Relaxed structures from a DFT study of NHN adsorbed on N-terminated ε-TaN(10-11)

They can include metastable forms and reference structures, such as a clean host or a free molecule. Learned potentials proposed many of the starting structures, and made any amorphous part.

A slab (HN50Ta48), relaxed in rev-vdW-DF2 with the first 56 atoms held:
99
Lattice="10.7408 0 0 0 10.4199 0 0 0 25" pbc="T T F"
N 3.712 1.023 6
N 9.083 3.628 6
N 3.712 6.233 6
N 9.083 8.838 6
Ta 5.541 0 6.553
Ta 0.17 2.605 6.553
Ta 5.541 5.21 6.553
Ta 0.17 7.815 6.553
Ta 2.224 0 6.961
N 7.594 0.559 6.961
Ta 7.594 2.605 6.961
N 2.224 3.164 6.961
Ta 2.224 5.21 6.961
N 7.594 5.769 6.961
Ta 7.594 7.815 6.961
N 2.224 8.374 6.961
Ta 9.648 0 7.369
Ta 4.277 2.605 7.369
Ta 9.648 5.21 7.369
Ta 4.277 7.815 7.369
N 0.735 1.023 7.922
N 6.106 3.628 7.922
N 0.735 6.233 7.922
N 6.106 8.838 7.922
N 5.292 1.023 8.447
N 10.662 3.628 8.447
N 5.292 6.233 8.447
N 10.662 8.838 8.447
Ta 7.12 0 9
Ta 1.75 2.605 9
Ta 7.12 5.21 9
Ta 1.75 7.815 9
Ta 3.803 0 9.408
N 9.174 0.559 9.408
Ta 9.174 2.605 9.408
N 3.803 3.164 9.408
Ta 3.803 5.21 9.408
N 9.174 5.769 9.408
Ta 9.174 7.815 9.408
N 3.803 8.374 9.408
Ta 0.486 0 9.816
Ta 5.857 2.605 9.816
Ta 0.486 5.21 9.816
Ta 5.857 7.815 9.816
N 2.315 1.023 10.369
N 7.685 3.628 10.369
N 2.315 6.233 10.369
N 7.685 8.838 10.369
N 6.872 1.023 10.894
N 1.501 3.628 10.894
N 6.872 6.233 10.894
N 1.501 8.838 10.894
Ta 8.7 0 11.447
Ta 3.33 2.605 11.447
Ta 8.7 5.21 11.447
Ta 3.33 7.815 11.447
Ta 0.004 2.596 11.832
Ta 5.401 10.391 11.842
N 0.011 0.553 11.852
N 5.374 3.158 11.864
Ta 5.387 5.203 11.863
N 0.013 5.764 11.859
Ta 0.022 7.805 11.853
N 5.381 8.355 11.859
Ta 7.429 2.605 12.27
Ta 2.065 5.22 12.267
Ta 7.437 7.807 12.26
Ta 2.071 10.41 12.27
N 3.932 1.008 12.814
N 9.275 3.627 12.792
N 3.893 6.242 12.801
N 9.272 8.836 12.793
N 8.418 1.008 13.332
N 3.029 3.63 13.336
N 8.429 6.218 13.318
N 3.069 8.839 13.379
Ta 10.334 0.03 13.925
Ta 4.979 2.587 13.933
Ta 10.352 5.228 13.935
Ta 4.966 7.798 13.943
Ta 6.906 10.36 14.238
N 1.591 0.567 14.292
Ta 1.483 2.589 14.314
N 6.997 3.218 14.321
Ta 6.893 5.226 14.256
N 1.634 5.817 14.323
Ta 1.496 7.832 14.27
N 6.999 8.34 14.326
Ta 9.094 2.652 14.601
Ta 3.673 5.208 14.633
Ta 9.099 7.841 14.594
Ta 3.711 0.132 14.659
N 5.51 0.945 15.125
N 10.731 3.583 15.175
N 5.373 6.134 15.159
N 10.737 8.804 15.156
N 3.243 2.169 15.44
N 4.009 3.347 15.769
H 4.612 3.175 16.583

A slab (HN50Ta48), relaxed in rev-vdW-DF2 with the first 56 atoms held:
99
Lattice="10.7408 0 0 0 10.4199 0 0 0 25" pbc="T T F"
N 3.712 1.023 6
N 9.083 3.628 6
N 3.712 6.233 6
N 9.083 8.838 6
Ta 5.541 0 6.553
Ta 0.17 2.605 6.553
Ta 5.541 5.21 6.553
Ta 0.17 7.815 6.553
Ta 2.224 0 6.961
N 7.594 0.559 6.961
Ta 7.594 2.605 6.961
N 2.224 3.164 6.961
Ta 2.224 5.21 6.961
N 7.594 5.769 6.961
Ta 7.594 7.815 6.961
N 2.224 8.374 6.961
Ta 9.648 0 7.369
Ta 4.277 2.605 7.369
Ta 9.648 5.21 7.369
Ta 4.277 7.815 7.369
N 0.735 1.023 7.922
N 6.106 3.628 7.922
N 0.735 6.233 7.922
N 6.106 8.838 7.922
N 5.292 1.023 8.447
N 10.662 3.628 8.447
N 5.292 6.233 8.447
N 10.662 8.838 8.447
Ta 7.12 0 9
Ta 1.75 2.605 9
Ta 7.12 5.21 9
Ta 1.75 7.815 9
Ta 3.803 0 9.408
N 9.174 0.559 9.408
Ta 9.174 2.605 9.408
N 3.803 3.164 9.408
Ta 3.803 5.21 9.408
N 9.174 5.769 9.408
Ta 9.174 7.815 9.408
N 3.803 8.374 9.408
Ta 0.486 0 9.816
Ta 5.857 2.605 9.816
Ta 0.486 5.21 9.816
Ta 5.857 7.815 9.816
N 2.315 1.023 10.369
N 7.685 3.628 10.369
N 2.315 6.233 10.369
N 7.685 8.838 10.369
N 6.872 1.023 10.894
N 1.501 3.628 10.894
N 6.872 6.233 10.894
N 1.501 8.838 10.894
Ta 8.7 0 11.447
Ta 3.33 2.605 11.447
Ta 8.7 5.21 11.447
Ta 3.33 7.815 11.447
Ta 5.377 5.208 11.847
Ta 5.384 10.415 11.84
N 0.012 0.543 11.851
Ta 0.027 2.583 11.852
N 5.382 3.169 11.856
N 0.005 5.762 11.861
Ta 0.012 7.801 11.865
N 5.384 8.374 11.858
Ta 7.441 2.615 12.275
Ta 2.052 5.205 12.272
Ta 7.438 7.821 12.273
Ta 2.067 10.416 12.258
N 3.903 1.026 12.791
N 9.294 3.62 12.815
N 3.897 6.237 12.798
N 9.254 8.839 12.8
N 8.41 0.998 13.312
N 3.05 3.61 13.337
N 8.415 6.189 13.325
N 3.043 8.821 13.324
Ta 4.981 2.642 13.937
Ta 4.98 7.849 13.942
Ta 10.344 10.404 13.914
Ta 10.347 5.173 13.989
Ta 6.85 0.022 14.257
N 1.633 0.565 14.308
Ta 1.507 2.57 14.251
N 7.027 3.214 14.346
N 1.629 5.805 14.337
Ta 1.499 7.832 14.26
N 6.965 8.458 14.287
Ta 6.87 5.228 14.366
Ta 3.725 0.042 14.592
Ta 9.114 2.554 14.604
Ta 3.729 5.256 14.598
Ta 9.048 7.762 14.681
N 0.012 8.792 15.128
N 5.359 0.992 15.161
N 0.006 3.47 15.176
N 5.327 6.228 15.196
N 9.628 6.103 15.695
N 8.198 6.123 15.88
H 7.954 6.314 16.858

A slab (HN50Ta48), relaxed in rev-vdW-DF2 with the first 56 atoms held:
99
Lattice="10.7408 0 0 0 10.4199 0 0 0 25" pbc="T T F"
N 3.712 1.023 6
N 9.083 3.628 6
N 3.712 6.233 6
N 9.083 8.838 6
Ta 5.541 0 6.553
Ta 0.17 2.605 6.553
Ta 5.541 5.21 6.553
Ta 0.17 7.815 6.553
Ta 2.224 0 6.961
N 7.594 0.559 6.961
Ta 7.594 2.605 6.961
N 2.224 3.164 6.961
Ta 2.224 5.21 6.961
N 7.594 5.769 6.961
Ta 7.594 7.815 6.961
N 2.224 8.374 6.961
Ta 9.648 0 7.369
Ta 4.277 2.605 7.369
Ta 9.648 5.21 7.369
Ta 4.277 7.815 7.369
N 0.735 1.023 7.922
N 6.106 3.628 7.922
N 0.735 6.233 7.922
N 6.106 8.838 7.922
N 5.292 1.023 8.447
N 10.662 3.628 8.447
N 5.292 6.233 8.447
N 10.662 8.838 8.447
Ta 7.12 0 9
Ta 1.75 2.605 9
Ta 7.12 5.21 9
Ta 1.75 7.815 9
Ta 3.803 0 9.408
N 9.174 0.559 9.408
Ta 9.174 2.605 9.408
N 3.803 3.164 9.408
Ta 3.803 5.21 9.408
N 9.174 5.769 9.408
Ta 9.174 7.815 9.408
N 3.803 8.374 9.408
Ta 0.486 0 9.816
Ta 5.857 2.605 9.816
Ta 0.486 5.21 9.816
Ta 5.857 7.815 9.816
N 2.315 1.023 10.369
N 7.685 3.628 10.369
N 2.315 6.233 10.369
N 7.685 8.838 10.369
N 6.872 1.023 10.894
N 1.501 3.628 10.894
N 6.872 6.233 10.894
N 1.501 8.838 10.894
Ta 8.7 0 11.447
Ta 3.33 2.605 11.447
Ta 8.7 5.21 11.447
Ta 3.33 7.815 11.447
Ta 0.013 7.811 11.84
Ta 5.399 10.39 11.847
N 0.014 0.569 11.863
Ta 0.012 2.605 11.854
N 5.38 3.159 11.851
Ta 5.38 5.199 11.86
N 0.013 5.77 11.855
N 5.38 8.349 11.858
Ta 2.07 0.013 12.278
Ta 7.426 2.601 12.274
Ta 2.067 5.214 12.271
Ta 7.435 7.81 12.26
N 3.923 1.002 12.802
N 9.268 3.631 12.8
N 3.873 6.233 12.803
N 9.274 8.843 12.794
N 8.421 1.002 13.337
N 3.068 3.583 13.325
N 8.408 6.216 13.327
N 3.042 8.815 13.318
Ta 10.359 0.046 13.944
Ta 4.982 2.541 13.93
Ta 10.343 5.241 13.939
Ta 4.963 7.78 13.929
Ta 6.887 10.374 14.249
N 6.989 3.197 14.347
Ta 6.853 5.221 14.258
N 1.571 5.85 14.272
Ta 1.482 7.837 14.256
N 6.997 8.367 14.314
N 1.672 0.639 14.365
Ta 1.547 2.67 14.436
Ta 9.101 2.654 14.604
Ta 9.095 7.861 14.592
Ta 3.744 10.375 14.603
Ta 3.613 5.149 14.689
N 5.362 6.145 15.147
N 5.395 0.869 15.162
N 10.678 3.64 15.198
N 10.733 8.806 15.16
N 4.173 3.395 15.725
N 2.76 3.68 15.89
H 4.669 3.461 16.62
